Relaxed crystal structures

Al2GeSe (Pna21), relaxed in r2SCAN:
{"group": "Pna2_1", "cell": {"a": 7.043, "b": 8.07, "c": 6.671}, "sites": [["Se", "4a", 0.081, 0.6262, 0], ["Ge", "4a", 0.0916, 0.1228, -0.0003], ["Al", "4a", 0.0793, 0.1145, 0.3649], ["Al", "4a", 0.0835, 0.6364, 0.3828]]}
